Relaxed structures: Fm-3m Mg2Si(110) on P4/nmm BaHCl(001)

2 cells of Mg2Si(110) on 3 of BaHCl(001), with [1-10] along [100]; the film is strained by +3.7% and −2.3% in the plane and −0.1% along its normal. The learned potential PET-MAD placed the film on the substrate, for up to three pairs of terminations. DFT then relaxed up to 6 Å on each side of the interface, with the rest of the substrate held and the rest of the film rigid, and the same atoms of each slab alone.

The interface (18 Ba, 18 Cl, 18 H, 40 Mg and 20 Si atoms), relaxed in r2SCAN+rVV10:
114
Lattice="4.369 0 0 0 13.1071 0 0 0 56" pbc="T T F"
Cl 2.185 0.002 7.098
Cl 2.185 4.371 7.098
Cl 2.185 8.74 7.098
Ba 0.003 2.184 8.136
Ba 0.003 6.553 8.136
Ba 0.003 10.922 8.136
H 2.18 2.182 9.631
H 4.368 4.366 9.631
H 2.18 6.551 9.631
H 4.368 8.735 9.631
H 2.18 10.921 9.631
H 4.368 13.104 9.631
Ba 2.181 0.002 11.118
Ba 2.181 4.371 11.118
Ba 2.181 8.74 11.118
Cl 0 2.184 12.11
Cl 0 6.554 12.11
Cl 0 10.923 12.11
Cl 2.185 0 14.313
Cl 2.185 4.369 14.313
Cl 2.185 8.738 14.313
Ba 0 2.184 15.308
Ba 0 6.554 15.308
Ba 0 10.923 15.308
H 0 0 16.805
H 2.185 2.184 16.805
H 0 4.369 16.805
H 2.185 6.554 16.805
H 0 8.738 16.805
H 2.185 10.923 16.805
Ba 2.185 0 18.302
Ba 2.185 4.369 18.302
Ba 2.185 8.738 18.302
Cl 0 2.184 19.298
Cl 0 6.554 19.298
Cl 0 10.923 19.298
Cl 2.185 0 21.5
Cl 2.185 4.369 21.5
Cl 2.185 8.738 21.5
Ba 0.001 6.503 22.45
Ba 0.001 10.975 22.45
Ba 0.001 2.185 22.558
H 0.001 8.74 23.755
H 2.186 6.478 23.905
H 2.186 11.001 23.906
H 0.001 0.032 24.106
H 2.186 2.186 24.148
H 0 4.339 24.105
Ba 2.186 8.74 25.151
Ba 2.186 4.457 25.613
Ba 2.186 13.024 25.613
Cl 0.002 6.83 26.229
Cl 0.002 10.649 26.232
Cl 0.002 2.189 26.899
Mg 0.005 6.816 28.817
Mg 0.005 10.676 28.817
Si 2.189 5.299 28.941
Si 2.189 12.194 28.942
Mg 0.004 0.575 29.054
Mg 0.004 3.811 29.054
Si 0.005 8.747 30.869
Mg 2.19 7.074 31.014
Mg 2.19 10.419 31.015
Mg 2.189 0.555 31.196
Si 0.005 2.194 31.198
Mg 2.189 3.832 31.196
Mg 0.005 7.138 33.289
Mg 0.005 10.357 33.29
Mg 0.005 0.517 33.372
Mg 0.005 3.871 33.373
Si 2.19 5.515 33.362
Si 2.19 11.979 33.362
Mg 2.19 0.548 35.572
Si 0.005 2.193 35.573
Mg 2.189 3.837 35.573
Mg 2.19 7.102 35.572
Si 0.005 8.747 35.573
Mg 2.189 10.391 35.573
Mg 0.005 0.561 37.807
Mg 0.006 3.825 37.806
Si 2.19 5.47 37.807
Mg 0.005 7.114 37.807
Mg 0.006 10.379 37.806
Si 2.19 12.024 37.807
Mg 2.19 0.548 40.04
Si 0.005 2.193 40.04
Mg 2.189 3.837 40.041
Mg 2.19 7.102 40.04
Si 0.005 8.747 40.04
Mg 2.189 10.391 40.041
Mg 0.005 0.561 42.275
Mg 0.006 3.825 42.274
Si 2.19 5.47 42.274
Mg 0.005 7.114 42.275
Mg 0.006 10.379 42.274
Si 2.19 12.024 42.274
Mg 2.19 0.548 44.508
Si 0.005 2.193 44.508
Mg 2.189 3.837 44.508
Mg 2.19 7.102 44.508
Si 0.005 8.747 44.508
Mg 2.189 10.391 44.508
Mg 0.005 0.585 46.747
Mg 0.006 3.801 46.745
Mg 0.005 7.139 46.747
Mg 0.006 10.354 46.745
Si 2.19 5.469 46.796
Si 2.19 12.022 46.796
Mg 2.191 0.708 48.873
Mg 2.191 3.673 48.869
Mg 2.191 7.261 48.873
Mg 2.191 10.227 48.869
Si 0.008 2.194 48.962
Si 0.008 8.748 48.962

The strained slab of Fm-3m Mg2Si(110) alone (40 Mg and 20 Si atoms), relaxed in r2SCAN+rVV10:
60
Lattice="4.369 0 0 0 13.1071 0 0 0 33.6" pbc="T T F"
Si 2.195 5.473 6.775
Si 2.196 12.028 6.776
Mg 0.011 0.403 6.868
Mg 0.01 3.985 6.864
Mg 0.011 6.955 6.867
Mg 0.01 10.539 6.863
Si 0.011 2.196 8.94
Si 0.01 8.75 8.939
Mg 2.196 0.525 8.993
Mg 2.195 3.869 8.991
Mg 2.196 7.078 8.993
Mg 2.195 10.422 8.992
Mg 0.011 0.554 11.215
Mg 0.01 3.838 11.213
Mg 0.01 7.107 11.215
Mg 0.01 10.392 11.213
Si 2.195 5.475 11.251
Si 2.195 12.026 11.251
Mg 2.194 0.553 13.436
Si 0.009 2.198 13.436
Mg 2.193 3.842 13.436
Mg 2.194 7.107 13.436
Si 0.009 8.752 13.436
Mg 2.193 10.396 13.436
Mg 0.008 0.565 15.67
Mg 0.009 3.83 15.669
Si 2.193 5.475 15.67
Mg 0.008 7.119 15.67
Mg 0.009 10.383 15.669
Si 2.193 12.028 15.67
Mg 2.194 0.553 17.903
Si 0.009 2.198 17.904
Mg 2.193 3.842 17.904
Mg 2.194 7.107 17.903
Si 0.009 8.752 17.904
Mg 2.193 10.396 17.904
Mg 0.008 0.565 20.138
Mg 0.009 3.83 20.137
Si 2.193 5.475 20.138
Mg 0.008 7.119 20.138
Mg 0.009 10.383 20.137
Si 2.193 12.028 20.138
Mg 2.194 0.553 22.371
Si 0.009 2.198 22.372
Mg 2.193 3.842 22.372
Mg 2.194 7.107 22.371
Si 0.009 8.752 22.372
Mg 2.193 10.396 22.372
Mg 0.009 0.59 24.61
Mg 0.01 3.805 24.609
Mg 0.009 7.144 24.61
Mg 0.01 10.359 24.609
Si 2.193 5.474 24.66
Si 2.193 12.027 24.66
Mg 2.194 0.712 26.736
Mg 2.195 3.678 26.733
Mg 2.194 7.266 26.736
Mg 2.195 10.231 26.733
Si 0.012 2.199 26.825
Si 0.012 8.752 26.825
